Relaxed structures from a DFT study of the reaction CH3Cl(g) → CH3* + Cl* (dissociative adsorption; CH3 goes to the C atom and Cl to the Si atom) at an atom of a step's edge and a top atom bonded to it (bare Si and bare C) on otherwise H-covered 4H-SiC(000-1) with bilayer steps

They can include metastable forms and reference structures, such as a clean host or a free molecule. Learned potentials proposed many of the starting structures, and made any amorphous part.

A slab (C81ClH73Si80), relaxed in r2SCAN+rVV10 with the first 96 atoms held:
235
Lattice="12.2996 0 0 0 21.3035 0 0 0 22.5" pbc="T T F"
H 0 0 6
H 3.075 0 6
H 6.15 0 6
H 9.225 0 6
H 1.537 2.663 6
H 4.612 2.663 6
H 7.687 2.663 6
H 10.762 2.663 6
H 0 5.326 6
H 3.075 5.326 6
H 6.15 5.326 6
H 9.225 5.326 6
H 1.537 7.989 6
H 4.612 7.989 6
H 7.687 7.989 6
H 10.762 7.989 6
H 0 10.652 6
H 3.075 10.652 6
H 6.15 10.652 6
H 9.225 10.652 6
H 1.537 13.315 6
H 4.612 13.315 6
H 7.687 13.315 6
H 10.762 13.315 6
H 0 15.978 6
H 3.075 15.978 6
H 6.15 15.978 6
H 9.225 15.978 6
H 1.537 18.641 6
H 4.612 18.641 6
H 7.687 18.641 6
H 10.762 18.641 6
Si 0 0 7.49
Si 3.075 0 7.49
Si 6.15 0 7.49
Si 9.225 0 7.49
Si 1.537 2.663 7.49
Si 4.612 2.663 7.49
Si 7.687 2.663 7.49
Si 10.762 2.663 7.49
Si 0 5.326 7.49
Si 3.075 5.326 7.49
Si 6.15 5.326 7.49
Si 9.225 5.326 7.49
Si 1.537 7.989 7.49
Si 4.612 7.989 7.49
Si 7.687 7.989 7.49
Si 10.762 7.989 7.49
Si 0 10.652 7.49
Si 3.075 10.652 7.49
Si 6.15 10.652 7.49
Si 9.225 10.652 7.49
Si 1.537 13.315 7.49
Si 4.612 13.315 7.49
Si 7.687 13.315 7.49
Si 10.762 13.315 7.49
Si 0 15.978 7.49
Si 3.075 15.978 7.49
Si 6.15 15.978 7.49
Si 9.225 15.978 7.49
Si 1.537 18.641 7.49
Si 4.612 18.641 7.49
Si 7.687 18.641 7.49
Si 10.762 18.641 7.49
C 0 1.775 8.117
C 3.075 1.775 8.117
C 6.15 1.775 8.117
C 9.225 1.775 8.117
C 1.537 4.438 8.117
C 4.612 4.438 8.117
C 7.687 4.438 8.117
C 10.762 4.438 8.117
C 0 7.101 8.117
C 3.075 7.101 8.117
C 6.15 7.101 8.117
C 9.225 7.101 8.117
C 1.537 9.764 8.117
C 4.612 9.764 8.117
C 7.687 9.764 8.117
C 10.762 9.764 8.117
C 0 12.427 8.117
C 3.075 12.427 8.117
C 6.15 12.427 8.117
C 9.225 12.427 8.117
C 1.537 15.09 8.117
C 4.612 15.09 8.117
C 7.687 15.09 8.117
C 10.762 15.09 8.117
C 0 17.753 8.117
C 3.075 17.753 8.117
C 6.15 17.753 8.117
C 9.225 17.753 8.117
C 1.537 20.416 8.117
C 4.612 20.416 8.117
C 7.687 20.416 8.117
C 10.762 20.416 8.117
Si 0 1.778 10.002
Si 3.075 1.778 10.002
Si 6.149 1.778 10.002
Si 9.225 1.777 10.002
Si 1.537 4.442 9.998
Si 4.61 4.441 9.997
Si 7.688 4.437 9.997
Si 10.763 4.44 9.998
Si 0.001 7.104 10
Si 3.069 7.11 9.998
Si 6.149 7.095 10
Si 9.229 7.103 9.997
Si 1.539 9.759 10.001
Si 4.593 9.769 10.009
Si 7.701 9.762 9.995
Si 10.768 9.762 9.999
Si 0.004 12.422 9.999
Si 3.079 12.422 10.002
Si 6.14 12.422 10.001
Si 9.227 12.424 9.997
Si 1.539 15.088 10.009
Si 4.612 15.088 10.008
Si 7.686 15.088 10.008
Si 10.764 15.088 10.008
Si 0.001 17.746 10.014
Si 3.075 17.746 10.014
Si 6.15 17.746 10.014
Si 9.225 17.746 10.014
Si 1.538 20.421 9.986
Si 4.612 20.421 9.986
Si 7.687 20.421 9.986
Si 10.762 20.421 9.986
C 1.537 0.889 10.59
C 4.612 0.889 10.591
C 7.687 0.889 10.59
C 10.762 0.888 10.59
C 0 3.554 10.591
C 3.074 3.554 10.591
C 6.149 3.555 10.591
C 9.225 3.554 10.591
C 1.536 6.215 10.582
C 4.608 6.217 10.577
C 7.69 6.214 10.582
C 10.762 6.215 10.582
C -0.001 8.873 10.632
C 3.065 8.87 10.628
C 6.159 8.863 10.638
C 9.229 8.873 10.63
C 1.538 11.533 10.63
C 4.611 11.543 10.641
C 7.688 11.534 10.628
C 10.763 11.533 10.629
C 0.001 14.194 10.628
C 3.075 14.196 10.629
C 6.151 14.196 10.628
C 9.225 14.195 10.628
C 0 19.537 10.567
C 3.075 19.537 10.567
C 6.15 19.537 10.567
C 9.225 19.537 10.567
C 1.538 16.866 10.664
C 4.613 16.867 10.664
C 7.688 16.867 10.663
C 10.763 16.866 10.664
H 1.537 0.882 11.692
H 4.612 0.882 11.692
H 7.687 0.882 11.692
H 10.762 0.882 11.692
H 0 3.558 11.692
H 3.075 3.558 11.693
H 6.149 3.559 11.693
H 9.225 3.557 11.693
H 1.537 6.205 11.681
H 4.588 6.201 11.674
H 7.718 6.192 11.681
H 10.764 6.201 11.682
H 0 19.583 11.661
H 3.075 19.583 11.661
H 6.15 19.583 11.661
H 9.225 19.583 11.661
Si 0.011 8.869 12.513
Si 3.115 8.897 12.531
Si 9.231 8.869 12.507
Si 6.092 9.122 12.466
Si 1.543 11.513 12.521
Si 7.693 11.543 12.515
Si 10.769 11.517 12.519
Si 0.003 14.172 12.517
Si 3.078 14.166 12.517
Si 6.148 14.171 12.516
Si 9.228 14.178 12.516
Si 4.609 11.479 12.569
Si 1.539 16.84 12.564
Si 4.613 16.841 12.564
Si 7.688 16.842 12.564
Si 10.764 16.843 12.564
H 3.082 7.478 13.03
H 9.224 7.47 13.037
H 12.298 7.466 13.038
C 1.543 9.736 13.118
C 7.692 9.739 13.12
C 10.764 9.735 13.12
C 0.003 12.397 13.116
C 3.073 12.397 13.123
C 6.154 12.4 13.12
C 9.234 12.4 13.118
C 1.54 15.048 13.115
C 4.613 15.049 13.115
C 7.688 15.05 13.113
C 10.765 15.051 13.115
C 4.606 9.736 13.157
C 0.002 17.599 13.314
C 3.076 17.599 13.314
C 6.15 17.6 13.314
C 9.226 17.6 13.313
H 0.004 18.69 13.302
H 3.076 18.69 13.302
H 6.15 18.69 13.302
H 9.226 18.691 13.302
Cl 6.177 6.794 13.745
H 1.553 9.746 14.218
H 10.765 9.739 14.219
H 7.653 9.766 14.216
H 0.004 12.404 14.217
H 3.062 12.398 14.224
H 6.167 12.406 14.22
H 9.229 12.408 14.218
H 1.54 15.035 14.216
H 4.613 15.035 14.216
H 7.688 15.037 14.214
H 10.765 15.039 14.216
H 0.001 17.298 14.37
H 3.076 17.298 14.37
H 6.15 17.298 14.37
H 9.226 17.298 14.369
H 4.902 8.301 15.001
C 5.33 7.324 15.241
H 4.567 6.581 15.45
H 6.075 7.372 16.029

A slab (C81ClH73Si80), relaxed in r2SCAN+rVV10 with the first 96 atoms held:
235
Lattice="12.2996 0 0 0 21.3035 0 0 0 22.5" pbc="T T F"
H 0 0 6
H 3.075 0 6
H 6.15 0 6
H 9.225 0 6
H 1.537 2.663 6
H 4.612 2.663 6
H 7.687 2.663 6
H 10.762 2.663 6
H 0 5.326 6
H 3.075 5.326 6
H 6.15 5.326 6
H 9.225 5.326 6
H 1.537 7.989 6
H 4.612 7.989 6
H 7.687 7.989 6
H 10.762 7.989 6
H 0 10.652 6
H 3.075 10.652 6
H 6.15 10.652 6
H 9.225 10.652 6
H 1.537 13.315 6
H 4.612 13.315 6
H 7.687 13.315 6
H 10.762 13.315 6
H 0 15.978 6
H 3.075 15.978 6
H 6.15 15.978 6
H 9.225 15.978 6
H 1.537 18.641 6
H 4.612 18.641 6
H 7.687 18.641 6
H 10.762 18.641 6
Si 0 0 7.49
Si 3.075 0 7.49
Si 6.15 0 7.49
Si 9.225 0 7.49
Si 1.537 2.663 7.49
Si 4.612 2.663 7.49
Si 7.687 2.663 7.49
Si 10.762 2.663 7.49
Si 0 5.326 7.49
Si 3.075 5.326 7.49
Si 6.15 5.326 7.49
Si 9.225 5.326 7.49
Si 1.537 7.989 7.49
Si 4.612 7.989 7.49
Si 7.687 7.989 7.49
Si 10.762 7.989 7.49
Si 0 10.652 7.49
Si 3.075 10.652 7.49
Si 6.15 10.652 7.49
Si 9.225 10.652 7.49
Si 1.537 13.315 7.49
Si 4.612 13.315 7.49
Si 7.687 13.315 7.49
Si 10.762 13.315 7.49
Si 0 15.978 7.49
Si 3.075 15.978 7.49
Si 6.15 15.978 7.49
Si 9.225 15.978 7.49
Si 1.537 18.641 7.49
Si 4.612 18.641 7.49
Si 7.687 18.641 7.49
Si 10.762 18.641 7.49
C 0 1.775 8.117
C 3.075 1.775 8.117
C 6.15 1.775 8.117
C 9.225 1.775 8.117
C 1.537 4.438 8.117
C 4.612 4.438 8.117
C 7.687 4.438 8.117
C 10.762 4.438 8.117
C 0 7.101 8.117
C 3.075 7.101 8.117
C 6.15 7.101 8.117
C 9.225 7.101 8.117
C 1.537 9.764 8.117
C 4.612 9.764 8.117
C 7.687 9.764 8.117
C 10.762 9.764 8.117
C 0 12.427 8.117
C 3.075 12.427 8.117
C 6.15 12.427 8.117
C 9.225 12.427 8.117
C 1.537 15.09 8.117
C 4.612 15.09 8.117
C 7.687 15.09 8.117
C 10.762 15.09 8.117
C 0 17.753 8.117
C 3.075 17.753 8.117
C 6.15 17.753 8.117
C 9.225 17.753 8.117
C 1.537 20.416 8.117
C 4.612 20.416 8.117
C 7.687 20.416 8.117
C 10.762 20.416 8.117
Si 0 1.778 10.002
Si 3.074 1.778 10.002
Si 6.149 1.778 10.002
Si 9.225 1.778 10.002
Si 1.537 4.442 9.998
Si 4.61 4.441 9.996
Si 7.688 4.437 9.997
Si 10.763 4.441 9.998
Si 0.001 7.105 10
Si 3.069 7.11 9.998
Si 6.148 7.095 10
Si 9.229 7.103 9.997
Si 1.539 9.759 10.001
Si 4.593 9.769 10.009
Si 7.701 9.762 9.995
Si 10.768 9.762 9.999
Si 0.004 12.422 9.999
Si 3.08 12.422 10.002
Si 6.14 12.422 10.001
Si 9.227 12.424 9.997
Si 1.539 15.088 10.009
Si 4.612 15.088 10.009
Si 7.686 15.088 10.008
Si 10.764 15.088 10.008
Si 0.001 17.746 10.014
Si 3.075 17.746 10.014
Si 6.15 17.746 10.014
Si 9.225 17.746 10.014
Si 1.538 20.421 9.986
Si 4.612 20.421 9.986
Si 7.687 20.421 9.986
Si 10.762 20.421 9.986
C 1.537 0.889 10.59
C 4.612 0.889 10.59
C 7.687 0.889 10.59
C 10.762 0.888 10.59
C 0 3.554 10.591
C 3.074 3.554 10.591
C 6.149 3.555 10.591
C 9.225 3.554 10.591
C 1.537 6.215 10.582
C 4.607 6.217 10.577
C 7.69 6.214 10.582
C 10.762 6.215 10.582
C 0 8.873 10.632
C 3.065 8.87 10.628
C 6.159 8.863 10.639
C 9.229 8.873 10.63
C 1.538 11.533 10.63
C 4.611 11.543 10.641
C 7.688 11.534 10.628
C 10.763 11.533 10.629
C 0.001 14.195 10.628
C 3.075 14.196 10.629
C 6.151 14.196 10.628
C 9.225 14.195 10.628
C 0 19.537 10.567
C 3.075 19.537 10.567
C 6.15 19.537 10.567
C 9.225 19.537 10.567
C 1.538 16.866 10.664
C 4.613 16.867 10.664
C 7.688 16.867 10.663
C 10.763 16.866 10.664
H 1.537 0.883 11.692
H 4.612 0.882 11.692
H 7.687 0.882 11.692
H 10.762 0.882 11.692
H 0 3.558 11.692
H 3.074 3.556 11.692
H 6.149 3.559 11.693
H 9.225 3.556 11.693
H 1.539 6.206 11.682
H 4.589 6.2 11.674
H 7.717 6.191 11.681
H 10.763 6.201 11.682
H 0 19.583 11.661
H 3.075 19.583 11.661
H 6.15 19.583 11.661
H 9.225 19.583 11.661
Si 0.011 8.869 12.514
Si 3.115 8.898 12.53
Si 9.231 8.869 12.506
Si 6.092 9.121 12.468
Si 1.543 11.514 12.521
Si 7.693 11.543 12.514
Si 10.769 11.517 12.519
Si 0.003 14.172 12.517
Si 3.078 14.167 12.517
Si 6.148 14.171 12.516
Si 9.227 14.178 12.516
Si 4.61 11.479 12.57
Si 1.539 16.84 12.564
Si 4.613 16.841 12.564
Si 7.688 16.843 12.564
Si 10.764 16.844 12.564
H 3.082 7.478 13.025
H 9.224 7.47 13.036
H 12.298 7.466 13.038
C 1.543 9.736 13.118
C 7.692 9.739 13.12
C 10.764 9.735 13.12
C 0.003 12.398 13.116
C 3.073 12.397 13.123
C 6.155 12.4 13.12
C 9.233 12.4 13.118
C 1.54 15.048 13.115
C 4.613 15.05 13.115
C 7.688 15.05 13.114
C 10.765 15.051 13.115
C 4.605 9.736 13.158
C 0.002 17.6 13.313
C 3.076 17.6 13.314
C 6.15 17.6 13.313
C 9.226 17.601 13.313
H 0.004 18.691 13.302
H 3.076 18.69 13.302
H 6.15 18.691 13.302
H 9.226 18.691 13.302
Cl 6.173 6.801 13.753
H 1.553 9.747 14.217
H 10.764 9.739 14.219
H 7.655 9.766 14.216
H 0.004 12.405 14.217
H 3.062 12.398 14.223
H 6.168 12.406 14.22
H 9.228 12.408 14.218
H 1.54 15.036 14.215
H 4.614 15.036 14.216
H 7.688 15.038 14.214
H 10.764 15.039 14.216
H 0.001 17.299 14.37
H 3.076 17.298 14.37
H 6.15 17.298 14.37
H 9.226 17.299 14.369
H 4.867 8.296 14.992
C 5.243 7.293 15.214
H 4.439 6.574 15.332
H 5.933 7.273 16.051

A slab (C81ClH73Si80), relaxed in r2SCAN+rVV10 with the first 96 atoms held:
235
Lattice="12.2996 0 0 0 21.3035 0 0 0 22.5" pbc="T T F"
H 0 0 6
H 3.075 0 6
H 6.15 0 6
H 9.225 0 6
H 1.537 2.663 6
H 4.612 2.663 6
H 7.687 2.663 6
H 10.762 2.663 6
H 0 5.326 6
H 3.075 5.326 6
H 6.15 5.326 6
H 9.225 5.326 6
H 1.537 7.989 6
H 4.612 7.989 6
H 7.687 7.989 6
H 10.762 7.989 6
H 0 10.652 6
H 3.075 10.652 6
H 6.15 10.652 6
H 9.225 10.652 6
H 1.537 13.315 6
H 4.612 13.315 6
H 7.687 13.315 6
H 10.762 13.315 6
H 0 15.978 6
H 3.075 15.978 6
H 6.15 15.978 6
H 9.225 15.978 6
H 1.537 18.641 6
H 4.612 18.641 6
H 7.687 18.641 6
H 10.762 18.641 6
Si 0 0 7.49
Si 3.075 0 7.49
Si 6.15 0 7.49
Si 9.225 0 7.49
Si 1.537 2.663 7.49
Si 4.612 2.663 7.49
Si 7.687 2.663 7.49
Si 10.762 2.663 7.49
Si 0 5.326 7.49
Si 3.075 5.326 7.49
Si 6.15 5.326 7.49
Si 9.225 5.326 7.49
Si 1.537 7.989 7.49
Si 4.612 7.989 7.49
Si 7.687 7.989 7.49
Si 10.762 7.989 7.49
Si 0 10.652 7.49
Si 3.075 10.652 7.49
Si 6.15 10.652 7.49
Si 9.225 10.652 7.49
Si 1.537 13.315 7.49
Si 4.612 13.315 7.49
Si 7.687 13.315 7.49
Si 10.762 13.315 7.49
Si 0 15.978 7.49
Si 3.075 15.978 7.49
Si 6.15 15.978 7.49
Si 9.225 15.978 7.49
Si 1.537 18.641 7.49
Si 4.612 18.641 7.49
Si 7.687 18.641 7.49
Si 10.762 18.641 7.49
C 0 1.775 8.117
C 3.075 1.775 8.117
C 6.15 1.775 8.117
C 9.225 1.775 8.117
C 1.537 4.438 8.117
C 4.612 4.438 8.117
C 7.687 4.438 8.117
C 10.762 4.438 8.117
C 0 7.101 8.117
C 3.075 7.101 8.117
C 6.15 7.101 8.117
C 9.225 7.101 8.117
C 1.537 9.764 8.117
C 4.612 9.764 8.117
C 7.687 9.764 8.117
C 10.762 9.764 8.117
C 0 12.427 8.117
C 3.075 12.427 8.117
C 6.15 12.427 8.117
C 9.225 12.427 8.117
C 1.537 15.09 8.117
C 4.612 15.09 8.117
C 7.687 15.09 8.117
C 10.762 15.09 8.117
C 0 17.753 8.117
C 3.075 17.753 8.117
C 6.15 17.753 8.117
C 9.225 17.753 8.117
C 1.537 20.416 8.117
C 4.612 20.416 8.117
C 7.687 20.416 8.117
C 10.762 20.416 8.117
Si 0 1.778 10.002
Si 3.074 1.779 10.002
Si 6.149 1.775 9.999
Si 9.225 1.777 10.002
Si 1.537 4.443 9.998
Si 4.608 4.443 9.998
Si 7.689 4.439 9.999
Si 10.764 4.441 9.998
Si 0.002 7.105 10
Si 3.07 7.112 10.001
Si 6.149 7.098 9.998
Si 9.229 7.104 9.996
Si 1.539 9.759 10.001
Si 4.59 9.77 10.009
Si 7.702 9.763 9.993
Si 10.77 9.762 9.999
Si 0.004 12.421 9.999
Si 3.079 12.421 10.003
Si 6.139 12.422 10.001
Si 9.228 12.424 9.997
Si 1.539 15.087 10.009
Si 4.612 15.087 10.009
Si 7.686 15.088 10.008
Si 10.764 15.088 10.008
Si 0.001 17.745 10.014
Si 3.075 17.745 10.014
Si 6.15 17.745 10.014
Si 9.225 17.745 10.014
Si 1.538 20.421 9.986
Si 4.612 20.42 9.986
Si 7.687 20.42 9.986
Si 10.762 20.42 9.986
C 1.537 0.888 10.591
C 4.612 0.888 10.59
C 7.687 0.889 10.59
C 10.762 0.888 10.591
C 0 3.553 10.591
C 3.074 3.554 10.592
C 6.148 3.553 10.588
C 9.225 3.553 10.593
C 1.537 6.214 10.583
C 4.612 6.218 10.583
C 7.689 6.217 10.58
C 10.762 6.215 10.582
C -0.001 8.873 10.632
C 3.063 8.87 10.626
C 6.16 8.865 10.634
C 9.229 8.873 10.63
C 1.538 11.533 10.63
C 4.61 11.543 10.641
C 7.688 11.534 10.628
C 10.763 11.533 10.629
C 0 14.194 10.628
C 3.075 14.195 10.629
C 6.15 14.195 10.628
C 9.225 14.195 10.628
C 0 19.536 10.567
C 3.075 19.536 10.567
C 6.15 19.536 10.567
C 9.225 19.536 10.567
C 1.538 16.866 10.664
C 4.613 16.866 10.664
C 7.688 16.866 10.664
C 10.763 16.866 10.664
H 1.537 0.882 11.692
H 4.612 0.882 11.692
H 7.686 0.881 11.692
H 10.763 0.882 11.692
H 6.136 3.533 11.689
H 0.001 3.558 11.693
H 3.072 3.56 11.693
H 9.23 3.554 11.694
H 1.54 6.205 11.682
H 4.603 6.211 11.684
H 7.698 6.224 11.678
H 10.766 6.202 11.682
H 0 19.583 11.661
H 3.075 19.582 11.661
H 6.15 19.582 11.661
H 9.225 19.582 11.661
Si 0.011 8.868 12.515
Si 3.111 8.887 12.533
Si 9.23 8.874 12.505
Si 6.093 9.146 12.456
Si 1.542 11.51 12.522
Si 7.694 11.544 12.514
Si 10.769 11.516 12.519
Si 0.003 14.171 12.517
Si 3.078 14.163 12.518
Si 6.147 14.168 12.517
Si 9.227 14.177 12.516
Si 4.608 11.474 12.572
Si 1.539 16.838 12.565
Si 4.613 16.839 12.565
Si 7.687 16.84 12.565
Si 10.764 16.842 12.565
H 3.061 7.468 13.009
H 9.225 7.473 13.036
H 12.289 7.464 13.037
C 1.542 9.734 13.118
C 7.692 9.738 13.119
C 10.762 9.734 13.12
C 0.003 12.396 13.116
C 3.072 12.393 13.125
C 6.154 12.396 13.12
C 9.234 12.399 13.118
C 1.54 15.046 13.115
C 4.613 15.047 13.115
C 7.687 15.048 13.114
C 10.765 15.05 13.115
C 4.604 9.725 13.151
H 6.769 4.797 13.326
C 0.002 17.598 13.314
C 3.076 17.598 13.314
C 6.15 17.598 13.314
C 9.225 17.599 13.314
H 0.004 18.689 13.304
H 3.076 18.688 13.303
H 6.15 18.688 13.304
H 9.224 18.689 13.304
H 8.082 5.796 14.029
C 7.057 5.453 14.142
Cl 5.98 6.893 14.105
H 1.555 9.741 14.217
H 10.763 9.739 14.219
H 7.641 9.759 14.214
H 0.004 12.403 14.217
H 3.061 12.394 14.225
H 6.168 12.401 14.221
H 9.228 12.406 14.218
H 1.54 15.033 14.216
H 4.613 15.033 14.216
H 7.687 15.035 14.215
H 10.764 15.038 14.216
H 0.001 17.295 14.37
H 3.076 17.295 14.37
H 6.15 17.295 14.37
H 9.225 17.296 14.37
H 6.905 4.972 15.104
